Relaxed structures: P-3m1 Mg3Sb2(10-11) on Fm-3m Mg2Sn(111)

2 cells of Mg3Sb2(10-11) on 4 of Mg2Sn(111), with [1-210] along [10-1]; the film is strained by +4.5% and +0.4% in the plane and −2.7% along its normal. The learned potential PET-MAD placed the film on the substrate, for up to three pairs of terminations. DFT then relaxed up to 6 Å on each side of the interface, with the rest of the substrate held and the rest of the film rigid, and the same atoms of each slab alone.

The interface (90 Mg, 28 Sb and 24 Sn atoms), relaxed in r2SCAN+rVV10:
142
Lattice="4.7641 0 0 0 16.5033 0 0 0 60.48" pbc="T T F"
Mg 0.002 -0.001 7.715
Mg 2.384 4.125 7.715
Mg 0.002 8.251 7.715
Mg 2.384 12.377 7.715
Sn 2.382 1.374 8.365
Sn 0 5.5 8.365
Sn 2.382 9.625 8.365
Sn 0 13.751 8.365
Mg 0.003 2.749 9.453
Mg 2.385 6.875 9.453
Mg 0.003 11 9.453
Mg 2.385 15.126 9.453
Mg 2.385 1.374 11.337
Mg 0.003 5.5 11.337
Mg 2.385 9.626 11.337
Mg 0.003 13.751 11.337
Sn 0 2.75 12.343
Sn 2.382 6.876 12.343
Sn 0 11.002 12.343
Sn 2.382 15.128 12.343
Mg 0 0 13.316
Mg 2.382 4.126 13.316
Mg 0 8.252 13.316
Mg 2.382 12.377 13.316
Mg 0 2.75 15.26
Mg 2.382 6.876 15.26
Mg 0 11.002 15.26
Mg 2.382 15.128 15.26
Sn 0 0 16.233
Sn 2.382 4.126 16.233
Sn 0 8.252 16.233
Sn 2.382 12.377 16.233
Mg 2.382 1.375 17.205
Mg 0 5.501 17.205
Mg 2.382 9.627 17.205
Mg 0 13.753 17.205
Mg 0 0 19.15
Mg 2.382 4.126 19.15
Mg 0 8.252 19.15
Mg 2.382 12.377 19.15
Sn 2.382 1.375 20.123
Sn 0 5.501 20.123
Sn 2.382 9.627 20.123
Sn 0 13.753 20.123
Mg 0 2.75 21.095
Mg 2.382 6.876 21.095
Mg 0 11.002 21.095
Mg 2.382 15.128 21.095
Mg 2.382 1.375 23.04
Mg 0 5.501 23.04
Mg 2.382 9.627 23.04
Mg 0 13.753 23.04
Sn 0 2.75 24.013
Sn 2.382 6.876 24.013
Sn 0 11.002 24.013
Sn 2.382 15.128 24.013
Mg 4.75 0.001 25.018
Mg 2.358 4.127 24.963
Mg 0.013 8.253 25.018
Mg 2.405 12.378 24.963
Mg 4.675 2.735 26.917
Mg 2.396 6.913 26.95
Mg 0.085 10.987 26.917
Mg 2.364 15.165 26.95
Sn 2.274 4.128 27.843
Sn 2.485 12.38 27.844
Sn 4.68 0.026 28.009
Sn 0.079 8.278 28.009
Mg 4.637 5.493 28.774
Mg 0.122 13.745 28.774
Mg 2.256 1.42 28.935
Mg 2.502 9.671 28.935
Mg 2.156 4.177 30.752
Mg 2.6 12.429 30.753
Mg 0.241 8.189 31.025
Mg 4.515 16.441 31.024
Sb 4.534 5.455 31.622
Sb 0.222 13.706 31.621
Sb 2.082 1.485 31.858
Sb 2.674 9.736 31.859
Mg 4.413 2.88 32.897
Mg 0.342 11.132 32.898
Mg 3.499 6.049 34.215
Mg 1.253 14.301 34.215
Sb 1.116 7.474 34.966
Sb 3.636 15.726 34.966
Mg 1.513 1.173 35.42
Mg 3.239 9.424 35.419
Sb 3.596 3.423 35.576
Sb 1.157 11.675 35.576
Mg 1.185 4.87 36.3
Mg 3.568 13.121 36.3
Mg 1.187 7.887 37.727
Mg 3.569 16.139 37.727
Sb 1.183 1.117 38.308
Sb 3.565 9.368 38.308
Mg 3.571 3.207 38.699
Mg 1.188 11.459 38.699
Sb 1.188 5.293 39.088
Sb 3.57 13.544 39.088
Mg 3.568 6.776 39.668
Mg 1.185 15.027 39.668
Mg 1.187 1.542 41.096
Mg 3.569 9.793 41.096
Sb 3.565 3.023 41.677
Sb 1.183 11.275 41.677
Mg 1.188 5.113 42.067
Mg 3.571 13.365 42.067
Sb 3.57 7.199 42.457
Sb 1.188 15.451 42.457
Mg 3.568 0.431 43.037
Mg 1.185 8.682 43.037
Mg 3.569 3.448 44.464
Mg 1.187 11.7 44.464
Sb 1.183 4.93 45.045
Sb 3.565 13.181 45.045
Mg 3.571 7.02 45.436
Mg 1.188 15.271 45.436
Sb 3.57 0.854 45.825
Sb 1.188 9.105 45.825
Mg 1.185 2.337 46.405
Mg 3.568 10.589 46.405
Mg 1.187 5.355 47.833
Mg 3.569 13.606 47.833
Sb 3.565 6.836 48.414
Sb 1.183 15.088 48.414
Mg 3.584 0.616 48.888
Mg 1.202 8.867 48.888
Sb 1.187 2.789 49.154
Sb 3.568 11.041 49.154
Mg 3.571 4.267 49.818
Mg 1.189 12.519 49.818
Mg 3.576 7.279 51.196
Mg 1.194 15.531 51.196
Sb 3.574 0.488 51.926
Sb 1.192 8.74 51.926
Mg 1.205 2.48 51.956
Mg 3.587 10.732 51.956
Sb 3.574 4.59 52.649
Sb 1.192 12.841 52.649
Mg 1.191 6.056 52.88
Mg 3.573 14.307 52.88

The strained slab of P-3m1 Mg3Sb2(10-11) alone (42 Mg and 28 Sb atoms), relaxed in r2SCAN+rVV10:
70
Lattice="4.7641 0 0 0 16.5033 0 0 0 35.84" pbc="T T F"
Mg 0.708 4.202 7.042
Mg 4.013 12.455 7.04
Sb 3.087 5.561 7.317
Sb 1.634 13.814 7.317
Sb 0.662 1.554 8.05
Sb 4.06 9.806 8.046
Mg 1.749 8.01 8.12
Mg 2.973 16.262 8.12
Mg 3.048 3.028 8.852
Mg 1.673 11.281 8.851
Mg 3.587 5.978 10.125
Mg 1.135 14.23 10.125
Sb 1.189 7.427 10.852
Sb 3.532 15.679 10.853
Mg 0.812 1.369 11.136
Mg 3.914 9.622 11.134
Sb 3.511 3.46 11.6
Sb 1.212 11.712 11.599
Mg 1.17 4.896 12.179
Mg 3.552 13.147 12.179
Mg 1.172 7.913 13.606
Mg 3.554 16.165 13.606
Sb 1.168 1.143 14.187
Sb 3.55 9.395 14.187
Mg 3.555 3.233 14.578
Mg 1.173 11.485 14.578
Sb 1.172 5.319 14.968
Sb 3.554 13.57 14.968
Mg 3.552 6.802 15.547
Mg 1.17 15.053 15.547
Mg 1.172 1.568 16.975
Mg 3.554 9.819 16.975
Sb 3.55 3.049 17.556
Sb 1.168 11.301 17.556
Mg 1.173 5.139 17.946
Mg 3.555 13.391 17.946
Sb 3.554 7.225 18.336
Sb 1.172 15.477 18.336
Mg 3.552 0.457 18.916
Mg 1.17 8.708 18.916
Mg 3.554 3.474 20.343
Mg 1.172 11.726 20.343
Sb 1.168 4.956 20.924
Sb 3.55 13.207 20.924
Mg 3.555 7.046 21.315
Mg 1.173 15.297 21.315
Sb 3.554 0.88 21.704
Sb 1.172 9.132 21.704
Mg 1.17 2.363 22.284
Mg 3.552 10.615 22.284
Mg 1.172 5.381 23.712
Mg 3.554 13.632 23.712
Sb 3.55 6.862 24.293
Sb 1.168 15.114 24.293
Mg 3.568 0.642 24.767
Mg 1.186 8.893 24.767
Sb 1.171 2.815 25.034
Sb 3.553 11.067 25.034
Mg 3.556 4.293 25.698
Mg 1.174 12.545 25.698
Mg 3.561 7.305 27.075
Mg 1.179 15.557 27.075
Sb 3.558 0.514 27.805
Mg 1.19 2.506 27.835
Sb 1.176 8.766 27.805
Mg 3.572 10.758 27.835
Sb 3.559 4.616 28.528
Sb 1.177 12.867 28.528
Mg 1.175 6.082 28.759
Mg 3.557 14.333 28.759
